Relaxed structures from a DFT study of interstitial F at the Σ7 (321)[-111] symmetric tilt grain boundary in CsCl-type RuAl

They can include metastable forms and reference structures, such as a clean host or a free molecule. Learned potentials proposed many of the starting structures, and made any amorphous part.

A periodic cell (Al90FRu90), relaxed in r2SCAN with the first 24 atoms held:
181
Lattice="8.6113 -6.4441 0 6.889 6.4441 0 0 0 24.3946" pbc="T T T"
Ru 3.424 -1.049 1.202
Ru 8.591 -1.049 1.202
Ru 13.757 -1.049 1.202
Al 6.037 -1.088 1.291
Al 11.203 -1.088 1.291
Al 7.759 5.356 1.291
Al 5.936 -0.895 22.916
Al 11.103 -0.895 22.916
Al 7.659 5.549 22.916
Ru 3.324 -0.909 22.984
Ru 8.491 -0.909 22.984
Ru 13.658 -0.909 22.984
Al 4.276 -3.051 24.081
Al 9.443 -3.051 24.081
Al 5.999 3.393 24.081
Ru 6.864 -3.088 24.207
Ru 12.03 -3.088 24.207
Ru 8.586 3.356 24.207
Al 7.646 -5.486 24.324
Al 4.201 0.958 24.324
Al 9.368 0.958 24.324
Ru 1.652 1.001 24.379
Ru 6.818 1.001 24.379
Ru 11.985 1.001 24.379
Ru 8.752 -5.096 2.056
Ru 5.314 1.356 2.062
Ru 10.479 1.356 2.06
Al 2.762 1.35 2.167
Al 13.095 1.348 2.169
Al 7.933 1.357 2.169
Ru 5.075 -2.841 2.707
Al 7.663 -2.816 2.746
Ru 10.243 -2.841 2.702
Ru 6.796 3.603 2.714
Al 4.221 3.632 2.764
Al 9.388 3.63 2.765
Ru 1.728 -0.495 3.607
Al 4.323 -0.486 3.626
Ru 6.894 -0.483 3.602
Al 9.491 -0.48 3.625
Ru 12.057 -0.488 3.607
Al 14.656 -0.485 3.629
Ru 6.938 -4.593 4.445
Ru 3.491 1.84 4.444
Al 9.525 -4.62 4.45
Al 6.084 1.833 4.482
Ru 8.655 1.846 4.458
Al 11.248 1.83 4.476
Al 6 -2.304 5.135
Ru 8.593 -2.316 5.14
Al 11.163 -2.321 5.135
Ru 3.43 -2.313 5.165
Ru 5.153 4.135 5.164
Al 7.722 4.124 5.157
Ru 0.029 0.008 6.001
Al 2.609 -0.011 6.007
Ru 5.186 0.003 6.003
Al 7.762 -0.003 5.997
Ru 10.343 0.007 6.006
Al 12.94 0.019 5.989
Ru 10.369 -4.154 6.796
Al 7.817 -4.108 6.845
Al 4.348 2.316 6.834
Ru 12.112 2.353 6.817
Ru 6.933 2.306 6.854
Al 9.533 2.331 6.856
Al 9.441 -1.888 7.464
Al 4.281 -1.817 7.531
Ru 12.035 -1.814 7.534
Al 6.014 4.649 7.512
Ru 6.875 -1.842 7.56
Ru 8.598 4.603 7.571
Al 11.288 0.574 8.325
Al 6.039 0.444 8.387
Al 0.889 0.486 8.417
Ru 3.476 0.481 8.418
Ru 8.657 0.468 8.413
Ru 13.846 0.527 8.373
Al 11.257 -3.695 9.088
Ru 5.348 2.81 9.192
Al 7.896 2.8 9.247
Al 6.135 -3.646 9.254
Ru 8.722 -3.577 9.33
Ru 10.452 2.85 9.299
Al 12.842 -1.253 9.774
Ru 10.123 -1.113 9.778
Al 7.546 -1.383 9.884
Al 2.425 -1.347 9.883
Ru 5.031 -1.389 9.974
Ru 6.763 5.02 9.966
F 11.645 -2.645 10.616
Al 7.789 -5.405 10.73
Al 4.36 1.063 10.749
Ru 6.941 1.04 10.796
Ru 12.107 1.011 10.806
Al 9.491 1.139 10.8
Ru 1.78 1.042 10.889
Ru 8.677 -0.975 12.031
Ru 3.477 -0.955 12.094
Ru 13.778 -0.961 12.091
Al 6.105 -0.934 12.112
Al 11.218 -0.893 12.124
Al 7.789 5.514 12.129
Ru 6.889 -3.349 12.183
Ru 8.625 3.129 12.198
Al 6.067 3.096 12.305
Al 11.217 3.089 12.252
Al 9.456 -3.372 12.471
Ru 3.507 3.046 12.605
Ru 6.976 0.949 13.435
Al 7.793 -5.52 13.527
Ru 1.791 0.911 13.509
Al 9.517 0.926 13.533
Ru 12.123 0.976 13.45
Al 4.386 0.895 13.579
Ru 5.119 -1.463 14.27
Ru 10.287 -1.453 14.29
Al 7.694 -1.433 14.326
Ru 6.821 4.976 14.293
Al 2.502 -1.448 14.352
Al 12.835 -1.429 14.37
Al 6.114 -3.689 14.995
Ru 8.666 -3.706 14.985
Ru 5.25 2.749 14.984
Al 7.845 2.746 14.99
Ru 10.41 2.753 14.953
Al 11.271 -3.696 15.056
Al 6.033 0.429 15.841
Ru 8.615 0.446 15.849
Al 11.189 0.435 15.845
Al 0.847 0.422 15.867
Ru 3.447 0.429 15.872
Ru 13.777 0.446 15.852
Al 4.279 -1.858 16.679
Ru 6.868 -1.86 16.656
Al 9.441 -1.855 16.68
Ru 12.028 -1.85 16.691
Al 5.992 4.594 16.697
Ru 8.584 4.578 16.671
Al 7.767 -4.133 17.402
Ru 10.339 -4.143 17.413
Al 4.329 2.314 17.398
Ru 6.902 2.305 17.401
Al 9.5 2.311 17.387
Ru 12.064 2.306 17.396
Ru 8.597 -6.432 18.236
Al 2.569 0.008 18.238
Ru 5.156 0.014 18.224
Al 7.738 0.01 18.225
Ru 10.32 0.014 18.227
Al 12.907 0.02 18.233
Ru 3.409 -2.283 19.06
Al 5.98 -2.285 19.054
Ru 8.573 -2.28 19.06
Al 11.14 -2.287 19.069
Ru 5.129 4.163 19.068
Al 7.7 4.16 19.065
Ru 6.888 -4.554 19.79
Al 9.476 -4.565 19.785
Ru 3.446 1.887 19.79
Al 6.034 1.878 19.778
Ru 8.614 1.888 19.785
Al 11.2 1.878 19.776
Ru 1.689 -0.419 20.605
Al 4.282 -0.404 20.604
Ru 6.857 -0.418 20.6
Al 9.448 -0.403 20.605
Ru 12.023 -0.418 20.602
Al 14.614 -0.403 20.61
Ru 5.07 -2.718 21.482
Al 7.638 -2.728 21.463
Ru 10.237 -2.719 21.486
Al 4.192 3.714 21.467
Ru 6.793 3.724 21.485
Al 9.361 3.714 21.463
Al 2.63 1.468 22.102
Al 7.798 1.467 22.1
Al 12.963 1.469 22.102
Ru 8.639 -4.964 22.182
Ru 5.197 1.479 22.18
Ru 10.363 1.48 22.18

A slab (Al90FRu90, net moment 9.7 μB), relaxed in r2SCAN with the first 24 atoms held:
181
Lattice="8.6113 -6.4441 0 6.889 6.4441 0 0 0 36.19" pbc="T T F"
Al 6.046 -1.102 15.931
Al 11.212 -1.102 15.931
Al 7.768 5.342 15.931
Ru 3.434 -1.059 16.024
Ru 8.601 -1.059 16.024
Ru 13.768 -1.059 16.024
Ru 1.659 0.991 17.229
Ru 6.826 0.991 17.229
Ru 11.992 0.991 17.229
Al 7.652 -5.491 17.29
Al 4.207 0.953 17.29
Al 9.374 0.953 17.29
Ru 6.867 -3.093 17.421
Ru 12.033 -3.093 17.421
Ru 8.589 3.351 17.421
Al 4.282 -3.061 17.555
Al 9.449 -3.061 17.555
Al 6.005 3.383 17.555
Ru 3.332 -0.911 18.633
Ru 8.499 -0.911 18.633
Ru 13.665 -0.911 18.633
Al 5.945 -0.894 18.704
Al 11.111 -0.894 18.704
Al 7.667 5.55 18.704
F 3.196 1.012 5.075
Al 4.287 0.803 6.409
Al 7.564 -5.659 6.483
Al 9.374 0.768 6.507
Ru 6.834 0.739 6.593
Ru 1.497 0.766 6.56
Ru 11.946 0.76 6.576
Ru 10.42 -1.451 7.236
Ru 5.27 -1.429 7.226
Ru 6.972 5.044 7.231
Al 2.697 -1.552 7.291
Al 7.867 -1.552 7.283
Al 13.007 -1.522 7.282
Ru 8.776 -3.856 7.88
Ru 5.343 2.638 7.87
Ru 10.503 2.624 7.889
Al 6.168 -3.744 7.992
Al 11.346 -3.724 8.021
Al 7.898 2.714 7.988
Ru 3.461 0.376 8.748
Ru 8.63 0.359 8.841
Ru 13.799 0.363 8.849
Al 0.886 0.32 8.939
Al 6.046 0.333 8.918
Al 11.218 0.324 8.908
Ru 6.957 -1.957 9.63
Al 9.53 -1.951 9.616
Al 4.361 -1.936 9.61
Ru 12.126 -1.949 9.643
Al 6.086 4.501 9.615
Ru 8.681 4.49 9.631
Al 4.403 2.203 10.33
Al 9.574 2.211 10.345
Al 7.85 -4.234 10.352
Ru 10.422 -4.231 10.38
Ru 6.978 2.217 10.376
Ru 12.143 2.218 10.378
Al 2.627 -0.1 11.193
Ru 5.192 -0.101 11.211
Al 7.781 -0.107 11.22
Ru 10.363 -0.104 11.217
Al 12.951 -0.101 11.225
Ru 6.922 6.338 11.227
Ru 3.465 -2.399 12.014
Al 6.037 -2.399 12.049
Ru 8.634 -2.403 12.016
Ru 5.188 4.04 12.015
Al 11.203 -2.4 12.055
Al 7.76 4.041 12.052
Al 9.553 -4.682 12.736
Ru 3.517 1.763 12.747
Al 6.108 1.76 12.732
Al 11.274 1.763 12.733
Ru 6.961 -4.68 12.755
Ru 8.686 1.762 12.751
Ru 1.739 -0.559 13.596
Al 4.332 -0.572 13.588
Ru 6.902 -0.559 13.6
Al 9.498 -0.575 13.591
Ru 12.071 -0.558 13.603
Al 14.664 -0.576 13.594
Al 7.703 -2.862 14.444
Al 4.258 3.581 14.444
Al 9.425 3.581 14.443
Ru 5.109 -2.897 14.515
Ru 10.277 -2.898 14.517
Ru 6.833 3.545 14.515
Al 2.778 1.295 15.029
Al 7.944 1.294 15.031
Al 13.111 1.297 15.034
Ru 8.771 -5.152 15.142
Ru 5.325 1.293 15.142
Ru 10.492 1.293 15.141
Ru 8.64 -4.949 19.433
Ru 5.195 1.495 19.433
Ru 10.362 1.496 19.433
Al 2.628 1.492 19.509
Al 7.794 1.492 19.509
Al 12.961 1.492 19.509
Ru 5.069 -2.69 20.148
Ru 10.236 -2.69 20.148
Ru 6.791 3.754 20.148
Al 7.638 -2.707 20.17
Al 4.194 3.737 20.17
Al 9.361 3.737 20.17
Ru 1.689 -0.379 21.029
Al 4.283 -0.359 21.029
Ru 6.856 -0.379 21.029
Al 9.45 -0.359 21.029
Ru 12.023 -0.379 21.029
Al 14.617 -0.359 21.028
Ru 6.866 -4.51 21.832
Al 9.452 -4.52 21.842
Ru 3.422 1.934 21.832
Al 6.008 1.924 21.842
Ru 8.588 1.934 21.832
Al 11.175 1.924 21.842
Ru 3.394 -2.216 22.573
Al 5.966 -2.224 22.574
Ru 8.561 -2.216 22.573
Al 11.133 -2.224 22.574
Ru 5.116 4.228 22.573
Al 7.688 4.22 22.574
Ru 8.582 -6.359 23.431
Al 2.558 0.083 23.419
Ru 5.137 0.085 23.431
Al 7.725 0.083 23.42
Ru 10.304 0.085 23.431
Al 12.891 0.083 23.42
Al 7.73 -4.051 24.211
Ru 10.309 -4.065 24.221
Al 4.286 2.393 24.211
Ru 6.864 2.379 24.221
Al 9.453 2.393 24.211
Ru 12.031 2.379 24.221
Al 4.25 -1.767 24.972
Ru 6.832 -1.765 24.972
Al 9.417 -1.767 24.972
Ru 11.999 -1.766 24.973
Al 5.973 4.678 24.972
Ru 8.554 4.678 24.972
Al 0.866 0.547 25.844
Ru 3.438 0.547 25.814
Al 6.033 0.547 25.844
Ru 8.605 0.547 25.814
Al 11.2 0.547 25.844
Ru 13.771 0.547 25.814
Al 6.014 -3.606 26.609
Ru 8.602 -3.611 26.594
Al 11.181 -3.606 26.609
Ru 5.157 2.833 26.594
Al 7.736 2.838 26.609
Ru 10.324 2.833 26.594
Al 2.519 -1.33 27.286
Al 7.686 -1.33 27.286
Al 12.852 -1.33 27.286
Ru 5.105 -1.296 27.356
Ru 10.272 -1.296 27.356
Ru 6.828 5.148 27.356
Al 7.806 -5.405 28.2
Al 4.362 1.039 28.2
Al 9.528 1.039 28.2
Ru 1.803 0.967 28.323
Ru 6.97 0.967 28.323
Ru 12.137 0.967 28.323
Al 4.338 -3.183 28.936
Al 9.505 -3.183 28.936
Al 6.06 3.261 28.936
Ru 6.904 -3.089 28.988
Ru 12.071 -3.089 28.988
Ru 8.627 3.355 28.988
Ru 3.264 -0.901 29.62
Ru 8.43 -0.901 29.62
Ru 13.597 -0.901 29.62
Al 5.824 -0.877 29.695
Al 10.991 -0.877 29.695
Al 7.546 5.567 29.695

A slab (Al90FRu90, net moment 8.3 μB), relaxed in r2SCAN with the first 24 atoms held:
181
Lattice="8.6113 -6.4441 0 6.889 6.4441 0 0 0 36.19" pbc="T T F"
Al 6.046 -1.102 15.931
Al 11.212 -1.102 15.931
Al 7.768 5.342 15.931
Ru 3.434 -1.059 16.024
Ru 8.601 -1.059 16.024
Ru 13.768 -1.059 16.024
Ru 1.659 0.991 17.229
Ru 6.826 0.991 17.229
Ru 11.992 0.991 17.229
Al 7.652 -5.491 17.29
Al 4.207 0.953 17.29
Al 9.374 0.953 17.29
Ru 6.867 -3.093 17.421
Ru 12.033 -3.093 17.421
Ru 8.589 3.351 17.421
Al 4.282 -3.061 17.555
Al 9.449 -3.061 17.555
Al 6.005 3.383 17.555
Ru 3.332 -0.911 18.633
Ru 8.499 -0.911 18.633
Ru 13.665 -0.911 18.633
Al 5.945 -0.894 18.704
Al 11.111 -0.894 18.704
Al 7.667 5.55 18.704
F 5.164 0.973 5.008
Al 4.153 0.788 6.421
Al 7.615 -5.667 6.512
Ru 6.808 0.77 6.509
Al 9.318 0.775 6.508
Ru 1.605 0.755 6.594
Ru 11.937 0.762 6.59
Ru 10.406 -1.433 7.23
Ru 6.958 4.996 7.242
Al 2.669 -1.535 7.271
Ru 5.234 -1.471 7.261
Al 7.817 -1.464 7.299
Al 12.999 -1.509 7.296
Ru 8.77 -3.795 7.874
Ru 10.498 2.618 7.875
Ru 5.318 2.656 7.915
Al 6.172 -3.753 8.013
Al 11.338 -3.741 7.983
Al 7.872 2.65 7.981
Ru 3.477 0.364 8.799
Al 0.883 0.33 8.915
Al 6.077 0.337 8.858
Al 11.225 0.325 8.923
Ru 8.656 0.365 8.857
Ru 13.804 0.363 8.851
Ru 12.108 -1.956 9.639
Al 4.35 -1.946 9.615
Ru 6.946 -1.949 9.638
Al 9.521 -1.94 9.623
Al 6.07 4.5 9.628
Ru 8.662 4.48 9.618
Al 7.851 -4.227 10.348
Al 4.399 2.206 10.341
Al 9.574 2.215 10.348
Ru 10.419 -4.228 10.37
Ru 6.972 2.213 10.376
Ru 12.143 2.216 10.385
Al 2.627 -0.107 11.193
Ru 5.205 -0.1 11.2
Al 7.787 -0.106 11.221
Ru 10.368 -0.103 11.232
Al 12.954 -0.11 11.224
Ru 6.923 6.341 11.218
Ru 3.465 -2.4 12.014
Ru 8.634 -2.401 12.021
Ru 5.188 4.039 12.022
Al 7.759 4.042 12.049
Al 6.037 -2.397 12.053
Al 11.203 -2.404 12.054
Al 9.552 -4.685 12.732
Ru 3.515 1.76 12.746
Al 6.105 1.756 12.733
Al 11.273 1.764 12.741
Ru 6.961 -4.68 12.752
Ru 8.683 1.763 12.752
Ru 1.741 -0.56 13.594
Al 4.336 -0.57 13.581
Ru 6.905 -0.559 13.601
Al 9.499 -0.574 13.597
Ru 12.075 -0.561 13.604
Al 14.668 -0.572 13.592
Al 7.702 -2.863 14.446
Al 4.256 3.578 14.448
Al 9.424 3.581 14.443
Ru 5.109 -2.895 14.515
Ru 10.277 -2.9 14.515
Ru 6.831 3.546 14.514
Al 2.777 1.292 15.029
Al 7.943 1.296 15.032
Al 13.111 1.297 15.033
Ru 8.771 -5.151 15.141
Ru 5.325 1.293 15.141
Ru 10.492 1.293 15.143
Ru 8.64 -4.949 19.433
Ru 5.195 1.495 19.433
Ru 10.362 1.496 19.434
Al 2.627 1.492 19.509
Al 7.794 1.491 19.509
Al 12.961 1.491 19.509
Ru 5.068 -2.69 20.148
Ru 10.235 -2.69 20.148
Ru 6.791 3.754 20.148
Al 7.638 -2.707 20.169
Al 4.193 3.737 20.17
Al 9.36 3.737 20.17
Ru 1.689 -0.379 21.029
Al 4.283 -0.359 21.029
Ru 6.855 -0.379 21.029
Al 9.45 -0.359 21.028
Ru 12.022 -0.379 21.029
Al 14.616 -0.359 21.028
Ru 6.866 -4.51 21.832
Al 9.451 -4.52 21.842
Ru 3.421 1.934 21.832
Al 6.007 1.924 21.842
Ru 8.588 1.934 21.832
Al 11.174 1.924 21.842
Ru 3.393 -2.215 22.574
Al 5.965 -2.224 22.574
Ru 8.56 -2.215 22.573
Al 11.132 -2.224 22.574
Ru 5.115 4.229 22.573
Al 7.687 4.221 22.574
Ru 8.581 -6.359 23.431
Al 2.557 0.083 23.42
Ru 5.136 0.085 23.431
Al 7.724 0.083 23.42
Ru 10.303 0.085 23.431
Al 12.89 0.083 23.42
Al 7.729 -4.051 24.211
Ru 10.307 -4.065 24.221
Al 4.285 2.393 24.211
Ru 6.863 2.38 24.221
Al 9.451 2.393 24.211
Ru 12.03 2.38 24.221
Al 4.249 -1.766 24.972
Ru 6.831 -1.765 24.973
Al 9.416 -1.766 24.972
Ru 11.997 -1.765 24.973
Al 5.971 4.678 24.972
Ru 8.553 4.679 24.973
Al 0.865 0.547 25.844
Ru 3.437 0.548 25.814
Al 6.031 0.547 25.844
Ru 8.603 0.548 25.814
Al 11.198 0.547 25.844
Ru 13.77 0.548 25.814
Al 6.013 -3.605 26.61
Ru 8.601 -3.61 26.594
Al 11.179 -3.605 26.61
Ru 5.156 2.834 26.594
Al 7.735 2.839 26.61
Ru 10.323 2.834 26.594
Al 2.517 -1.329 27.286
Al 7.684 -1.329 27.286
Al 12.851 -1.329 27.286
Ru 5.104 -1.296 27.356
Ru 10.271 -1.296 27.356
Ru 6.826 5.148 27.356
Al 7.804 -5.405 28.2
Al 4.36 1.039 28.2
Al 9.527 1.039 28.2
Ru 1.802 0.967 28.323
Ru 6.968 0.967 28.323
Ru 12.135 0.967 28.323
Al 4.337 -3.182 28.936
Al 9.503 -3.182 28.936
Al 6.059 3.262 28.936
Ru 6.903 -3.088 28.988
Ru 12.07 -3.088 28.988
Ru 8.625 3.356 28.988
Ru 3.262 -0.9 29.62
Ru 8.429 -0.9 29.62
Ru 13.596 -0.9 29.62
Al 5.822 -0.876 29.695
Al 10.989 -0.876 29.695
Al 7.545 5.568 29.695

A slab (Al90FRu90, net moment 9.8 μB), relaxed in r2SCAN with the first 24 atoms held:
181
Lattice="8.6113 -6.4441 0 6.889 6.4441 0 0 0 36.19" pbc="T T F"
Al 6.046 -1.102 15.931
Al 11.212 -1.102 15.931
Al 7.768 5.342 15.931
Ru 3.434 -1.059 16.024
Ru 8.601 -1.059 16.024
Ru 13.768 -1.059 16.024
Ru 1.659 0.991 17.229
Ru 6.826 0.991 17.229
Ru 11.992 0.991 17.229
Al 7.652 -5.491 17.29
Al 4.207 0.953 17.29
Al 9.374 0.953 17.29
Ru 6.867 -3.093 17.421
Ru 12.033 -3.093 17.421
Ru 8.589 3.351 17.421
Al 4.282 -3.061 17.555
Al 9.449 -3.061 17.555
Al 6.005 3.383 17.555
Ru 3.332 -0.911 18.633
Ru 8.499 -0.911 18.633
Ru 13.665 -0.911 18.633
Al 5.945 -0.894 18.704
Al 11.111 -0.894 18.704
Al 7.667 5.55 18.704
Al 7.631 -5.663 6.506
Al 4.186 0.781 6.506
Al 9.353 0.781 6.506
Ru 1.624 0.767 6.578
Ru 6.791 0.766 6.578
Ru 11.957 0.766 6.578
Ru 5.246 -1.435 7.225
Ru 10.412 -1.435 7.225
Ru 6.968 5.009 7.225
Al 2.677 -1.514 7.281
Al 7.843 -1.514 7.281
Al 13.01 -1.514 7.281
Ru 8.778 -3.811 7.876
Ru 5.334 2.633 7.876
Ru 10.5 2.633 7.876
Al 6.173 -3.742 7.994
Al 11.34 -3.742 7.994
Al 7.895 2.703 7.994
Ru 3.468 0.365 8.843
Ru 8.635 0.365 8.843
Ru 13.802 0.365 8.844
Al 0.883 0.329 8.906
Al 6.05 0.329 8.906
Al 11.217 0.329 8.906
Ru 6.952 -1.952 9.628
Ru 12.118 -1.952 9.628
Al 4.36 -1.943 9.615
Al 9.526 -1.943 9.615
Al 6.082 4.501 9.615
Ru 8.674 4.492 9.628
Al 7.852 -4.228 10.344
Al 4.407 2.216 10.344
Al 9.574 2.216 10.344
Ru 10.421 -4.228 10.375
Ru 6.976 2.216 10.375
Ru 12.143 2.216 10.375
Al 2.618 -0.106 11.221
Ru 5.199 -0.101 11.215
Al 7.785 -0.106 11.221
Ru 10.366 -0.101 11.215
Al 12.952 -0.106 11.221
Ru 6.921 6.343 11.215
Ru 3.467 -2.402 12.016
Al 6.037 -2.399 12.049
Ru 8.633 -2.402 12.016
Al 11.204 -2.399 12.049
Ru 5.189 4.043 12.016
Al 7.76 4.045 12.049
Al 9.552 -4.683 12.733
Al 6.108 1.761 12.733
Al 11.274 1.761 12.733
Ru 6.961 -4.679 12.751
Ru 3.517 1.765 12.75
Ru 8.683 1.765 12.75
Ru 1.738 -0.558 13.602
Al 4.332 -0.572 13.589
Ru 6.904 -0.558 13.602
Al 9.499 -0.572 13.589
Ru 12.071 -0.558 13.602
Al 14.666 -0.571 13.589
Al 7.701 -2.862 14.444
Al 4.257 3.582 14.445
Al 9.424 3.582 14.444
Ru 5.109 -2.897 14.514
Ru 10.275 -2.897 14.514
Ru 6.831 3.547 14.514
Al 2.778 1.297 15.032
Al 7.944 1.297 15.032
Al 13.111 1.297 15.032
Ru 8.771 -5.15 15.142
Ru 5.326 1.294 15.142
Ru 10.492 1.294 15.141
Ru 8.642 -4.95 19.434
Ru 5.195 1.496 19.434
Ru 10.362 1.496 19.433
Al 2.629 1.491 19.513
Al 7.794 1.492 19.509
Al 12.962 1.491 19.507
Ru 5.068 -2.69 20.146
Ru 10.236 -2.691 20.148
Ru 6.791 3.755 20.148
Al 7.638 -2.707 20.167
Al 4.195 3.738 20.174
Al 9.36 3.738 20.17
Ru 1.688 -0.378 21.029
Al 4.282 -0.358 21.027
Ru 6.855 -0.379 21.027
Al 9.449 -0.358 21.026
Ru 12.023 -0.38 21.028
Al 14.616 -0.362 21.031
Ru 6.868 -4.511 21.828
Al 9.454 -4.521 21.848
Ru 3.424 1.935 21.84
Al 6.009 1.925 21.845
Ru 8.588 1.935 21.831
Al 11.174 1.925 21.839
Ru 3.392 -2.214 22.573
Al 5.963 -2.225 22.565
Ru 8.56 -2.215 22.571
Al 11.13 -2.226 22.571
Ru 5.115 4.227 22.583
Al 7.687 4.219 22.575
Ru 8.581 -6.363 23.436
Al 2.555 0.082 23.421
Ru 5.135 0.087 23.427
Al 7.723 0.088 23.412
Ru 10.305 0.085 23.426
Al 12.893 0.084 23.417
Al 7.731 -4.055 24.204
Ru 10.311 -4.068 24.232
Al 4.295 2.391 24.237
Ru 6.862 2.384 24.227
Al 9.452 2.397 24.205
Ru 12.031 2.38 24.215
Al 4.247 -1.76 24.967
Ru 6.83 -1.765 24.955
Al 9.419 -1.764 24.968
Ru 12 -1.77 24.961
Al 5.972 4.673 24.994
Ru 8.546 4.678 24.977
Al 11.198 0.549 25.834
Ru 13.773 0.546 25.813
Ru 3.427 0.55 25.816
Al 6.023 0.552 25.834
Ru 8.605 0.552 25.799
Al 0.856 0.527 25.859
Al 6.019 -3.601 26.597
Ru 8.607 -3.618 26.584
Al 11.187 -3.593 26.629
Al 7.744 2.838 26.62
Ru 10.332 2.84 26.584
Ru 5.169 2.837 26.659
Al 7.689 -1.347 27.247
Al 2.51 -1.323 27.279
Ru 5.108 -1.297 27.346
Al 12.82 -1.323 27.258
Ru 10.262 -1.288 27.357
Ru 6.787 5.125 27.423
Al 7.811 -5.386 28.199
Al 4.347 1.029 28.191
Al 9.539 1.063 28.188
Ru 6.989 0.914 28.291
Ru 1.798 0.969 28.317
Ru 12.15 0.976 28.314
Al 4.368 -3.18 28.93
Al 9.526 -3.173 28.925
Ru 6.92 -3.067 28.981
Ru 12.054 -2.999 29.02
Ru 8.679 3.377 28.99
Al 6.17 3.134 29.066
Ru 3.266 -0.901 29.618
Ru 8.399 -0.888 29.596
Ru 13.549 -0.865 29.578
Al 5.8 -0.865 29.7
Al 10.938 -0.817 29.698
Al 7.57 5.597 29.707
F 5.23 3.127 30.551
